Relaxed structures from a DFT study of interstitial Cl in amorphous Ga2O3

They can include metastable forms and reference structures, such as a clean host or a free molecule. Learned potentials proposed many of the starting structures, and made any amorphous part.

A periodic cell (1 Cl, 72 Ga and 108 O atoms, charge -1), relaxed in r2SCAN:
181
Lattice="12.8758 0 0 0 12.8758 0 0 0 12.8758" pbc="T T T"
O 12.739 6.19 0.001
O 1.719 0.789 0.134
O 0.063 3.136 0.075
O 3.007 3.446 0.167
Ga 1.067 7.648 0.155
O 2.562 8.846 0.167
Ga 11.151 9.475 0.188
O 1.252 11.068 0.29
O 7.859 6.205 0.352
Ga 11.338 2.223 0.722
Ga 3.849 7.778 0.825
Ga 1.551 2.454 0.874
O 2.537 6.473 0.913
O 12.041 0.469 1.014
Ga 4.753 3.1 0.962
O 12.724 8.857 1.033
O 8.311 12.043 0.972
O 4.648 1.212 1.177
O 10.738 4.333 1.16
Ga 6.685 7.386 1.23
Ga 6.956 10.762 1.156
O 6.354 4.056 1.298
O 7.582 9.017 1.385
O 9.526 2.04 1.452
Ga 12.203 5.387 1.512
O 10.414 9.362 1.913
Ga 1.233 10.391 2.016
Ga 8.851 0.478 2.163
Ga 2.631 5.19 2.247
O 4.827 8.564 2.181
O 5.577 11.413 2.176
O 3.855 3.764 2.543
O 0.794 4.809 2.501
Ga 5.505 0.349 2.601
O 11.733 2.36 2.637
O 11.405 6.696 2.574
O 2.783 11.039 2.647
O 1.576 2.308 2.743
Ga 11.935 8.45 2.718
O 7.181 1.124 2.802
O 6.288 6.425 2.786
Ga 8.853 9.21 2.828
Ga 12.007 0.2 2.86
Ga 7.002 4.714 2.865
Ga 9.996 3.197 3.008
O 8.823 4.714 3.067
O 0.97 8.785 3.119
Ga 4.295 10.268 3.125
O 12.848 11.363 3.116
O 10.199 12.752 3.3
O 3.324 6.323 3.541
Ga 0.118 3.337 3.566
O 8.875 7.513 3.637
O 8.044 10.657 3.555
Ga 10.096 5.983 3.714
Ga 3.179 2.466 3.798
Ga 4.939 7.332 3.821
O 4.422 1.001 3.952
O 11.172 4.377 4.092
O 6.44 3.638 4.285
O 9.247 2.122 4.418
O 11.405 9.144 4.405
Ga 7.401 1.995 4.538
O 3.794 8.825 4.492
O 12.286 0.883 4.621
Ga 2.01 8.41 4.553
O 6.253 8.404 4.707
Ga 12.65 10.478 4.77
O 4.696 11.199 4.823
Ga 10.395 0.669 5.076
Ga 7.729 7.42 5.128
O 6.93 0.266 5.244
O 2.283 1.401 5.183
O 3.111 3.817 5.224
Ga 7.814 11.427 5.169
O 0.407 3.81 5.333
Ga 3.652 12.768 5.343
Ga 3.19 5.645 5.36
O 10.793 6.477 5.423
O 5.046 6.107 5.498
O 1.72 6.875 5.49
O 1.147 9.589 5.706
O 7.83 5.664 5.835
Ga 10.584 8.259 5.812
Ga 5.229 9.657 5.751
Ga 0.623 0.217 5.94
Ga 11.856 4.933 5.901
O 9.361 12.093 5.941
Ga 6.265 4.528 5.982
O 8.79 8.57 6.125
O 12.098 11.671 6.053
O 2.142 11.959 6.077
Ga 1.739 2.872 6.237
O 6.841 10.471 6.464
O 6.924 2.646 6.565
Ga 6.327 0.807 6.89
O 10.414 1.363 6.874
O 4.559 0.412 7.032
O 0.567 1.573 7.18
O 4.599 8.643 7.175
O 11.318 9.133 7.23
Ga 1.924 10.399 7.234
O 12.848 5.928 7.312
Ga 1.399 7.075 7.333
O 11.022 4.181 7.449
O 3.093 6.104 7.405
Ga 5.095 6.836 7.516
Ga 9.364 0.015 7.633
Ga 7.581 9.153 7.597
O 5.435 4.947 7.676
Ga 8.322 6.002 7.678
O 6.986 7.352 7.66
Ga 11.706 10.897 7.777
O 2.208 3.363 7.953
O 7.699 0.606 8.087
Ga 11.072 2.483 8.168
O 9.927 6.646 8.223
O 1.449 8.677 8.241
O 3.525 10.762 8.216
O 0.592 11.34 8.152
Ga 7.874 2.615 8.324
O 7.851 4.486 8.568
Ga 11.545 5.634 8.649
Ga 3.922 12.537 8.629
Ga 2.958 4.825 8.74
O 10.534 12.029 8.708
Ga 10.559 8.45 8.821
Ga 1.276 2.021 8.923
O 8.932 9.258 8.857
Ga 4.603 9.294 8.998
O 6.442 9.87 9.128
O 2.308 0.414 9.209
O 9.468 2.278 9.232
O 12.352 2.286 9.439
O 6.31 2.538 9.377
Ga 5.996 4.378 9.383
O 4.858 7.405 9.428
O 11.904 7.385 9.489
O 11.669 9.984 9.63
Ga 0.43 9.003 9.831
Ga 1.073 12.026 9.765
O 4.154 4.136 9.916
O 5.304 12.563 9.866
Cl 1.968 6.163 10.179
O 12.109 4.965 10.322
Ga 7.855 9.698 10.333
O 1.597 10.421 10.469
O 1.605 2.935 10.575
Ga 10.834 11.634 10.631
O 4.247 9.696 10.805
O 12.637 12.679 10.815
Ga 5.813 1.527 10.855
O 6.463 5.44 10.854
Ga 5.857 7.179 10.934
Ga 12.649 3.321 11.023
O 9.058 10.844 11.015
Ga 9.187 1.924 11.069
O 7.521 8.064 11.134
Ga 5.212 11.222 11.133
O 3.973 1.375 11.248
Ga 3.332 3.136 11.232
Ga 11.814 6.722 11.291
O 7.46 0.935 11.413
O 10.016 5.872 11.406
O 0.334 8.133 11.421
O 9.926 0.284 11.481
O 10.827 2.787 11.775
O 8.399 3.513 11.898
O 5.518 3.138 12.043
Ga 8.891 7.182 12.037
O 10.409 8.213 11.995
Ga 2.61 10.326 11.983
Ga 8.332 12.257 11.973
O 6.719 10.955 12.133
Ga 6.885 4.418 12.393
Ga 9.946 4.353 12.37
O 11.43 11.079 12.362
O 3.895 11.626 12.407
Ga 0.032 12.319 12.635
O 5.341 7.295 12.746
Ga 3.47 0.455 12.792

A periodic cell (1 Cl, 72 Ga and 108 O atoms, charge -1), relaxed in HSE06:
181
Lattice="12.8758 0 0 0 12.8758 0 0 0 12.8758" pbc="T T T"
O 12.743 6.189 0.001
O 1.728 0.786 0.147
O 0.067 3.119 0.065
Ga 1.068 7.648 0.149
O 2.564 8.839 0.148
O 3.01 3.436 0.155
Ga 11.151 9.463 0.195
O 7.856 6.218 0.349
O 1.236 11.062 0.304
Ga 11.347 2.226 0.733
Ga 3.849 7.784 0.821
Ga 1.554 2.45 0.871
O 2.543 6.48 0.919
O 12.043 0.468 1.024
Ga 4.752 3.102 0.954
O 12.721 8.839 1.032
O 8.302 12.058 0.97
O 4.653 1.216 1.177
O 10.753 4.33 1.157
Ga 6.684 7.394 1.227
Ga 6.954 10.773 1.157
O 6.346 4.07 1.295
O 7.572 9.028 1.396
O 9.537 2.047 1.464
Ga 12.203 5.397 1.512
O 10.416 9.356 1.918
Ga 1.235 10.408 2.035
Ga 8.846 0.49 2.158
O 4.819 8.565 2.182
O 5.585 11.418 2.19
Ga 2.632 5.197 2.252
O 3.844 3.762 2.529
O 0.795 4.818 2.496
Ga 5.503 0.356 2.602
O 11.739 2.362 2.647
O 11.409 6.698 2.577
O 2.793 11.036 2.643
O 1.577 2.326 2.738
Ga 11.938 8.45 2.719
O 7.179 1.127 2.808
O 6.292 6.431 2.78
Ga 8.852 9.21 2.828
Ga 11.994 0.193 2.867
Ga 7.007 4.721 2.859
Ga 10.004 3.201 3.013
O 8.829 4.718 3.061
O 0.969 8.8 3.125
Ga 4.299 10.269 3.131
O 12.845 11.363 3.129
O 10.187 12.768 3.298
O 3.333 6.32 3.545
Ga 0.123 3.352 3.557
O 8.878 7.517 3.641
O 8.057 10.652 3.569
Ga 10.099 5.984 3.712
Ga 3.176 2.469 3.794
Ga 4.941 7.333 3.817
O 4.414 0.999 3.947
O 11.172 4.382 4.088
O 6.457 3.649 4.287
O 9.246 2.131 4.423
O 11.417 9.135 4.41
Ga 7.403 2.002 4.537
O 3.798 8.824 4.487
O 12.271 0.859 4.628
Ga 2.015 8.417 4.554
O 6.251 8.395 4.713
Ga 12.652 10.47 4.779
O 4.686 11.193 4.832
Ga 10.386 0.682 5.078
Ga 7.732 7.42 5.126
O 6.932 0.275 5.245
O 2.287 1.404 5.176
O 3.095 3.825 5.211
Ga 7.818 11.436 5.17
O 0.397 3.802 5.329
Ga 3.647 12.771 5.346
Ga 3.197 5.649 5.362
O 10.795 6.473 5.418
O 5.05 6.102 5.501
O 1.738 6.887 5.497
O 1.163 9.6 5.703
Ga 5.237 9.654 5.75
O 7.827 5.671 5.84
Ga 10.585 8.252 5.809
Ga 0.612 0.21 5.945
Ga 11.856 4.931 5.901
O 9.358 12.114 5.939
Ga 6.27 4.537 5.984
O 8.795 8.556 6.127
O 12.107 11.654 6.066
O 2.136 11.969 6.08
Ga 1.735 2.868 6.226
O 6.853 10.462 6.453
O 6.916 2.653 6.565
Ga 6.325 0.82 6.886
O 10.421 1.363 6.885
O 4.563 0.407 7.033
O 0.577 1.57 7.173
O 4.613 8.647 7.179
O 11.311 9.128 7.227
Ga 1.92 10.405 7.237
O 12.848 5.933 7.305
Ga 1.406 7.069 7.339
O 3.097 6.099 7.401
O 11.036 4.181 7.452
Ga 5.102 6.841 7.521
Ga 9.368 0.019 7.634
Ga 7.586 9.148 7.591
O 5.438 4.956 7.68
Ga 8.322 6.004 7.678
O 6.99 7.351 7.66
Ga 11.705 10.887 7.784
O 2.217 3.35 7.94
O 7.703 0.62 8.072
Ga 11.062 2.49 8.178
O 9.929 6.636 8.219
O 1.435 8.675 8.237
O 3.522 10.761 8.212
O 0.589 11.331 8.163
Ga 7.866 2.62 8.325
O 7.842 4.488 8.561
Ga 11.553 5.635 8.646
Ga 3.917 12.533 8.627
Ga 2.965 4.81 8.723
O 10.52 12.008 8.705
Ga 10.563 8.438 8.811
Ga 1.277 2.017 8.912
O 8.935 9.238 8.853
Ga 4.617 9.3 8.998
O 6.455 9.868 9.119
O 2.3 0.406 9.211
O 9.459 2.288 9.235
O 12.353 2.28 9.432
O 6.307 2.544 9.378
Ga 5.992 4.38 9.384
O 4.871 7.414 9.432
O 11.892 7.376 9.495
O 11.668 9.974 9.627
Ga 0.43 9.002 9.831
Ga 1.067 12.021 9.771
O 4.15 4.133 9.916
O 5.288 12.564 9.869
Cl 1.954 6.149 10.138
O 12.102 4.956 10.32
Ga 7.864 9.684 10.318
O 1.589 10.421 10.48
O 1.601 2.931 10.561
Ga 10.821 11.626 10.633
O 4.249 9.713 10.794
O 12.63 12.657 10.824
Ga 5.815 1.538 10.856
O 6.454 5.435 10.86
Ga 5.865 7.176 10.939
Ga 12.648 3.313 11.017
O 9.038 10.846 11.008
Ga 9.187 1.922 11.07
O 7.528 8.06 11.132
Ga 5.204 11.231 11.139
Ga 3.32 3.131 11.222
O 3.981 1.382 11.253
Ga 11.818 6.712 11.291
O 7.46 0.939 11.405
O 10.025 5.867 11.426
O 0.345 8.109 11.406
O 9.912 0.275 11.469
O 10.828 2.776 11.781
O 8.407 3.512 11.909
O 5.53 3.134 12.047
Ga 8.896 7.178 12.037
O 10.409 8.206 12.006
Ga 2.602 10.332 11.991
Ga 8.318 12.257 11.968
O 6.705 10.978 12.146
Ga 9.956 4.343 12.372
Ga 6.89 4.412 12.393
O 11.413 11.067 12.364
O 3.88 11.632 12.402
Ga 0.009 12.301 12.643
O 5.343 7.313 12.745
Ga 3.474 0.462 12.793

A periodic cell (72 Ga and 108 O atoms), relaxed in r2SCAN:
180
Lattice="12.8758 0 0 0 12.8758 0 0 0 12.8758" pbc="T T T"
O 12.753 6.176 0.003
O 1.691 0.819 0.114
O 0.043 3.15 0.063
Ga 1.099 7.641 0.125
O 2.973 3.498 0.176
O 2.557 8.904 0.236
Ga 11.111 9.485 0.165
O 7.932 6.219 0.333
O 1.23 11.096 0.32
Ga 11.328 2.236 0.718
O 2.581 6.484 0.849
Ga 3.869 7.825 0.822
Ga 1.524 2.473 0.872
Ga 4.746 3.13 0.945
O 12.692 8.802 0.93
O 12.018 0.483 1.02
O 8.293 12.064 0.964
O 4.635 1.244 1.143
Ga 6.944 10.777 1.143
O 10.729 4.35 1.186
Ga 6.757 7.39 1.206
O 6.341 4.101 1.309
O 9.518 2.062 1.446
O 7.592 9.044 1.388
Ga 12.198 5.411 1.519
O 10.414 9.388 1.899
Ga 1.258 10.48 2.054
Ga 8.837 0.498 2.151
Ga 2.643 5.183 2.163
O 4.807 8.634 2.192
O 5.567 11.44 2.159
O 3.855 3.767 2.535
O 0.808 4.837 2.491
Ga 5.486 0.376 2.567
O 11.727 2.371 2.641
O 11.408 6.719 2.578
O 1.562 2.329 2.734
Ga 11.941 8.477 2.667
O 2.779 11.143 2.723
O 7.164 1.146 2.779
O 6.304 6.472 2.78
Ga 8.859 9.243 2.832
Ga 11.979 0.231 2.871
Ga 6.993 4.745 2.879
Ga 9.989 3.217 3.006
O 8.814 4.739 3.085
O 0.961 8.833 3.072
Ga 4.289 10.32 3.127
O 12.819 11.387 3.132
O 10.169 12.776 3.306
O 3.366 6.326 3.464
Ga 0.113 3.367 3.557
O 8.864 7.539 3.632
O 8.024 10.665 3.573
Ga 10.092 6.01 3.705
Ga 3.173 2.461 3.771
Ga 4.922 7.404 3.762
O 4.417 1.009 3.935
O 11.182 4.398 4.079
O 6.414 3.652 4.275
O 9.223 2.152 4.421
O 11.381 9.132 4.389
Ga 7.375 2.009 4.503
Ga 1.978 8.455 4.535
O 3.761 8.851 4.49
O 12.25 0.892 4.642
O 6.209 8.391 4.738
Ga 12.593 10.485 4.774
O 4.697 11.217 4.831
Ga 10.357 0.69 5.086
O 2.267 1.387 5.141
Ga 7.702 7.415 5.1
O 6.913 0.298 5.241
O 3.108 3.821 5.219
Ga 3.175 5.647 5.229
Ga 7.782 11.445 5.179
O 0.408 3.824 5.333
Ga 3.617 12.768 5.322
O 10.744 6.476 5.431
O 1.771 6.886 5.467
O 4.989 6.083 5.58
O 1.093 9.581 5.709
Ga 10.547 8.265 5.809
Ga 5.2 9.672 5.763
Ga 0.579 0.2 5.95
Ga 11.831 4.935 5.887
O 7.75 5.673 5.86
Ga 6.21 4.516 5.983
O 9.325 12.112 5.954
O 12.058 11.671 6.066
O 2.11 11.955 6.075
Ga 1.72 2.829 6.202
O 8.744 8.519 6.159
O 6.818 10.472 6.472
O 6.839 2.692 6.582
Ga 6.281 0.833 6.875
O 10.377 1.377 6.888
O 4.52 0.417 7.025
O 0.553 1.58 7.173
O 4.549 8.678 7.192
O 11.268 9.143 7.234
Ga 1.894 10.398 7.235
O 12.815 5.961 7.273
Ga 1.372 7.084 7.296
O 11 4.202 7.446
Ga 5.016 6.88 7.542
Ga 9.323 0.032 7.645
O 3.012 6.167 7.571
Ga 7.536 9.146 7.613
Ga 8.283 6.04 7.683
O 6.907 7.343 7.72
O 5.247 4.88 7.764
Ga 11.672 10.898 7.79
O 2.382 3.189 7.895
O 7.656 0.659 8.081
Ga 11.021 2.508 8.174
O 1.444 8.663 8.239
O 3.478 10.78 8.246
O 0.563 11.332 8.159
Ga 7.795 2.648 8.335
O 9.886 6.652 8.258
Ga 3.396 4.584 8.367
O 7.731 4.531 8.548
Ga 11.526 5.662 8.622
Ga 3.887 12.558 8.632
O 10.497 12.032 8.715
Ga 10.527 8.472 8.843
Ga 1.26 2.009 8.919
O 8.896 9.275 8.861
Ga 4.557 9.324 9.022
O 6.404 9.879 9.148
O 2.268 0.406 9.235
O 9.408 2.35 9.233
O 12.324 2.295 9.421
O 6.216 2.593 9.392
Ga 5.988 4.434 9.496
O 4.796 7.433 9.473
O 11.888 7.408 9.475
O 11.662 9.978 9.652
Ga 0.426 8.978 9.83
Ga 1.037 12.01 9.777
O 5.261 12.601 9.88
O 4.053 4.389 10.041
O 12.264 5.004 10.249
Ga 7.834 9.734 10.343
O 1.571 2.986 10.533
O 1.533 10.411 10.517
Ga 10.813 11.665 10.637
O 4.212 9.724 10.833
O 12.609 12.696 10.819
Ga 5.776 1.561 10.872
O 6.49 5.508 10.903
Ga 5.86 7.243 10.944
Ga 12.623 3.326 11.007
O 9.043 10.874 11.021
Ga 9.164 1.963 11.069
O 7.545 8.085 11.136
Ga 5.186 11.252 11.138
O 3.931 1.463 11.23
Ga 3.263 3.217 11.229
Ga 11.916 6.659 11.248
O 0.672 7.82 11.224
O 7.431 0.968 11.403
O 10.084 5.845 11.372
O 9.901 0.323 11.477
O 10.816 2.826 11.762
O 8.39 3.542 11.91
O 10.461 8.215 11.924
O 5.514 3.196 12.04
Ga 8.949 7.174 11.964
Ga 2.595 10.348 12.003
Ga 8.309 12.292 11.967
O 6.701 10.969 12.121
Ga 9.932 4.375 12.405
Ga 6.894 4.457 12.427
O 11.407 11.096 12.361
O 3.864 11.674 12.4
Ga 0.003 12.332 12.641
Ga 3.44 0.506 12.759
O 5.377 7.348 12.766
